Relaxed point defects in AlInAs2 (I-42d)

Each is one defect in a periodic cell, named by the atoms that it adds and removes. Nearby atoms may have rearranged, and its site needn't be the most stable one. Unless it was free, the lattice is the bulk crystal's, which may come from another functional.

Be in place of one Al atom (Al11As24BeIn12, charge +1), relaxed in r2SCAN:
48
Lattice="2.9453 -8.8359 -5.8655 2.9453 8.8359 -5.8655 8.8359 -2.9453 5.8655" pbc="T T T"
Al 5.991 -2.82 -8.766
In 8.776 -0.087 -8.826
Al 5.766 2.815 -8.805
As 4.386 -4.193 -7.425
As 7.406 -1.625 -7.19
As 4.378 1.653 -7.181
In 6.133 -5.639 -6.159
In 11.784 -0.074 -5.924
Al 8.88 -2.92 -5.756
In 5.892 0.011 -5.784
Al 2.931 2.995 -5.765
As 4.243 -1.485 -4.385
As 7.546 1.485 -4.367
As 4.288 4.483 -4.356
As 3.735 -7.926 -4.321
As 7.52 -4.41 -4.335
As 13.778 -3.985 -4.292
As 10.2 -1.45 -4.318
Al 2.886 -0.027 -2.952
Al 8.833 -5.932 -2.92
In 5.835 -2.953 -2.903
Al 8.844 0.016 -2.884
In 5.928 2.977 -2.941
In 11.811 -2.902 -2.831
As 10.339 -10.534 -1.485
As 7.332 -7.274 -1.517
As 4.37 -4.661 -1.532
As 10.307 -4.591 -1.468
As 1.413 -1.301 -1.487
As 7.351 -1.324 -1.466
As 4.424 1.289 -1.509
As 10.372 1.357 -1.451
As 7.369 4.662 -1.458
In 2.921 -2.95 -0.089
In 8.807 2.958 -0.126
Al 5.882 -5.921 -0.047
Al 11.773 -5.904 0.012
In 8.832 -2.95 -0.011
Al 5.906 0.01 0.001
As 10.46 -7.431 1.413
As 7.201 -4.446 1.419
As 4.558 -1.483 1.407
As 10.438 -1.469 1.469
As 7.253 1.511 1.459
In 8.881 -5.887 2.863
Al 5.918 -2.921 2.868
In 8.806 -0.044 2.931
Be 8.824 -2.976 5.498

Be in place of one Al atom (Al31As64BeIn32, charge -1), relaxed in r2SCAN:
128
Lattice="0 -11.7811 -11.7309 -11.7811 0 -11.7309 11.7811 0 -11.7309" pbc="T T T"
Be -0.001 -11.78 -35.178
As -1.481 -10.152 -30.811
In 0.001 -11.78 -29.359
Al -2.937 -8.842 -29.328
As -4.262 -10.315 -27.865
As 1.631 -10.318 -27.869
As -1.629 -7.352 -27.866
Al 2.948 -11.777 -26.389
In 0.005 -8.832 -26.412
Al -2.935 -5.881 -26.383
As -7.366 -10.462 -24.926
As -1.462 -10.462 -24.933
As 4.433 -10.465 -24.931
As -4.426 -7.204 -24.933
As 1.466 -7.204 -24.93
As -1.457 -4.561 -24.932
Al -5.902 -11.779 -23.453
Al 0.001 -11.779 -23.454
Al 5.904 -11.779 -23.452
In -2.944 -8.832 -23.473
In 2.951 -8.833 -23.477
Al -5.89 -5.888 -23.453
Al 0.002 -5.877 -23.456
In -8.887 -8.873 -23.445
In -2.892 -2.905 -23.444
As -10.557 -10.38 -22.085
As -1.221 -1.398 -22.084
As -4.576 -10.296 -21.998
As 1.318 -10.296 -21.996
As 7.222 -10.301 -21.998
As -7.216 -7.38 -22.01
As -1.312 -7.369 -21.998
As 4.579 -7.372 -21.995
As -4.564 -4.397 -22.008
As 1.318 -4.393 -22.004
In -8.883 -11.748 -20.592
Al -11.757 -8.873 -20.562
In 2.94 -5.88 -20.554
Al -0.022 -2.905 -20.561
In -2.896 -0.031 -20.59
In -2.946 -11.777 -20.54
Al -5.899 -8.831 -20.523
Al 0 -8.833 -20.519
Al 5.901 -8.843 -20.526
In -2.947 -5.883 -20.543
Al -5.882 -2.947 -20.522
As -7.381 -10.159 -19.078
As -1.48 -10.151 -19.06
As 4.41 -10.149 -19.062
As -10.301 -7.529 -19.078
As -4.407 -7.519 -19.066
As 1.485 -7.515 -19.065
As 7.376 -7.518 -19.066
As -7.374 -4.259 -19.066
As 4.408 -4.259 -19.065
As -1.478 -4.249 -19.077
As -4.398 -1.62 -19.077
As 1.484 -1.626 -19.081
In -5.888 -11.772 -17.61
In 0.001 -11.779 -17.592
Al -8.832 -8.834 -17.598
Al -2.945 -8.832 -17.581
Al 2.941 -8.838 -17.582
In -5.89 -5.89 -17.612
In -0.007 -5.888 -17.611
In 5.892 -5.888 -17.61
Al -8.835 -2.946 -17.581
Al -2.948 -2.944 -17.597
Al 2.94 -2.935 -17.597
As -4.247 -10.322 -16.121
As 1.63 -10.314 -16.121
As -7.519 -7.352 -16.132
As -1.62 -7.362 -16.12
As 4.262 -7.352 -16.131
As -10.16 -4.416 -16.121
As -4.261 -4.426 -16.133
As 1.632 -4.425 -16.136
As 7.522 -4.424 -16.131
As -7.533 -1.456 -16.119
As -1.629 -1.46 -16.138
As 4.264 -1.462 -16.133
In -5.881 -8.832 -14.678
In 5.883 -8.843 -14.668
Al -8.832 -5.882 -14.657
Al -2.948 -5.896 -14.657
Al 2.938 -5.895 -14.653
In -5.898 -2.947 -14.678
In -0.002 -2.945 -14.681
In 5.901 -2.934 -14.668
Al -2.946 0 -14.659
Al -2.903 -11.759 -14.617
In -0.031 -8.884 -14.63
In -11.749 -2.894 -14.629
Al -8.877 -0.019 -14.617
As -4.415 -7.218 -13.188
As 1.459 -7.216 -13.202
As -7.365 -4.561 -13.189
As -1.464 -4.574 -13.201
As 4.428 -4.573 -13.203
As -4.431 -1.313 -13.2
As 1.463 -1.315 -13.201
As 7.368 -1.315 -13.193
As -1.369 -10.566 -13.116
As -10.412 -1.212 -13.114
In -2.899 -8.89 -11.782
In -8.881 -2.889 -11.782
Al -5.89 -5.889 -11.727
Al 0 -5.899 -11.726
In -2.949 -2.944 -11.748
In 2.947 -2.945 -11.742
As -1.315 -7.385 -10.275
As -4.576 -4.405 -10.264
As 1.314 -4.409 -10.267
As -7.219 -1.477 -10.27
As -1.316 -1.481 -10.267
As 4.578 -1.481 -10.266
In -2.937 -5.898 -8.824
In 2.949 -5.896 -8.814
Al -5.899 -2.935 -8.797
Al 0.002 -2.944 -8.788
In 2.948 -0.001 -8.808
As -1.483 -4.263 -7.335
As -4.408 -1.629 -7.333
As 1.482 -1.626 -7.33
In 0.009 -5.89 -5.881
Al -2.938 -2.939 -5.852
In 5.89 -0.007 -5.878
As -1.628 -1.463 -4.389
